Relaxed structures: P212121 BaSiO3(001) on P63mc CdSe(10-10)

5 cells of BaSiO3(001) on 4 of CdSe(10-10), with [110] along [0001]; the film is strained by −1.9% and −2.3% in the plane and +2.0% along its normal. The learned potential PET-MAD placed the film on the substrate, for up to three pairs of terminations. DFT then relaxed up to 6 Å on each side of the interface, with the rest of the substrate held and the rest of the film rigid, and the same atoms of each slab alone.

The strained slab of P212121 BaSiO3(001) alone (30 Ba, 90 O and 30 Si atoms), relaxed in r2SCAN+rVV10:
150
Lattice="0 7.0487 0 -17.3138 0 0 0 0 30.24" pbc="T T F"
O -3.947 0.778 6.712
O -14.335 2.188 6.711
O -7.41 3.598 6.711
O -0.485 5.007 6.711
O -10.872 6.417 6.711
Ba -6.711 1.014 7.035
Ba -17.099 2.424 7.035
Ba -10.174 3.833 7.035
Ba -3.248 5.243 7.035
Ba -13.636 6.653 7.035
O -9.202 1.395 7.633
O -2.276 2.805 7.632
O -12.665 4.215 7.632
O -5.739 5.625 7.633
O -16.127 7.034 7.632
Si -10.422 0.383 7.841
Si -3.497 1.793 7.841
Si -13.885 3.202 7.841
Si -6.959 4.612 7.841
Si -0.034 6.022 7.841
O -11.725 1.367 8.224
O -4.799 2.777 8.223
O -15.187 4.187 8.223
O -8.262 5.596 8.223
O -1.336 7.007 8.223
O -3.319 1.065 9.347
O -13.708 2.474 9.347
O -6.782 3.883 9.347
O -17.171 5.293 9.347
O -10.245 6.703 9.347
Si -12.534 1.348 9.678
Si -5.608 2.758 9.678
Si -15.996 4.168 9.678
Si -9.071 5.578 9.678
Si -2.145 6.988 9.678
O -6.368 1.353 9.824
O -16.756 2.763 9.823
O -9.831 4.173 9.824
O -2.905 5.583 9.823
O -13.293 6.992 9.823
Ba -15.853 0.429 10.57
Ba -8.928 1.839 10.57
Ba -2.002 3.249 10.57
Ba -12.391 4.658 10.57
Ba -5.465 6.068 10.57
O -1.287 0.48 10.913
O -11.676 1.89 10.913
O -4.75 3.3 10.913
O -15.139 4.709 10.912
O -8.213 6.119 10.913
O -15.083 1.181 12.988
O -8.158 2.591 12.988
O -1.232 4.001 12.988
O -11.621 5.41 12.988
O -4.695 6.82 12.988
Ba -12.247 1.018 13.315
Ba -5.322 2.428 13.315
Ba -15.71 3.838 13.315
Ba -8.784 5.247 13.315
Ba -1.859 6.657 13.315
O -9.764 0.603 13.964
O -2.839 2.013 13.964
O -13.227 3.423 13.964
O -6.302 4.833 13.964
O -16.69 6.242 13.964
Si -15.483 0.213 14.194
Si -8.558 1.622 14.194
Si -1.632 3.032 14.194
Si -12.021 4.442 14.194
Si -5.095 5.852 14.194
O -7.242 0.682 14.574
O -0.316 2.092 14.574
O -10.705 3.502 14.574
O -3.779 4.912 14.574
O -14.167 6.321 14.574
O -15.65 0.989 15.66
O -8.724 2.399 15.66
O -1.799 3.808 15.66
O -12.187 5.218 15.66
O -5.262 6.628 15.66
Si -6.451 0.678 16.04
Si -16.839 2.088 16.04
Si -9.913 3.498 16.04
Si -2.988 4.908 16.04
Si -13.376 6.317 16.04
O -12.641 0.667 16.271
O -5.716 2.077 16.271
O -16.104 3.487 16.271
O -9.179 4.896 16.271
O -2.253 6.306 16.271
Ba -10.068 0.183 16.924
Ba -3.143 1.592 16.924
Ba -13.531 3.002 16.924
Ba -6.605 4.412 16.924
Ba -16.994 5.822 16.924
O -7.303 0.074 17.248
O -0.378 1.484 17.248
O -10.766 2.894 17.248
O -3.84 4.303 17.248
O -14.229 5.713 17.248
O -3.872 0.845 19.322
O -14.26 2.255 19.322
O -7.335 3.664 19.322
O -0.409 5.074 19.322
O -10.797 6.484 19.322
Ba -6.743 0.985 19.671
Ba -17.131 2.395 19.671
Ba -10.205 3.804 19.671
Ba -3.28 5.214 19.671
Ba -13.668 6.624 19.671
O -9.215 1.402 20.406
O -2.29 2.812 20.406
O -12.678 4.221 20.406
O -5.753 5.631 20.406
O -16.141 7.041 20.406
Si -10.442 0.38 20.559
Si -3.516 1.79 20.559
Si -13.905 3.199 20.559
Si -6.979 4.609 20.559
Si -0.053 6.019 20.559
O -11.78 1.303 20.888
O -4.854 2.712 20.888
O -15.242 4.122 20.888
O -8.317 5.532 20.888
O -1.391 6.941 20.888
O -3.369 0.996 22.013
O -13.758 2.406 22.013
O -6.832 3.816 22.013
O -17.22 5.225 22.013
O -10.295 6.635 22.013
Si -12.524 1.337 22.399
Si -5.599 2.747 22.399
Si -15.987 4.157 22.399
Si -9.061 5.566 22.399
Si -2.136 6.976 22.399
O -6.346 1.352 22.622
O -16.734 2.762 22.622
O -9.808 4.172 22.622
O -2.883 5.581 22.622
O -13.271 6.991 22.622
Ba -15.873 0.398 23.219
Ba -8.947 1.808 23.219
Ba -2.022 3.218 23.219
Ba -12.41 4.627 23.219
Ba -5.484 6.037 23.219
O -1.223 0.58 23.516
O -11.611 1.99 23.516
O -4.686 3.4 23.516
O -15.074 4.81 23.516
O -8.148 6.219 23.516
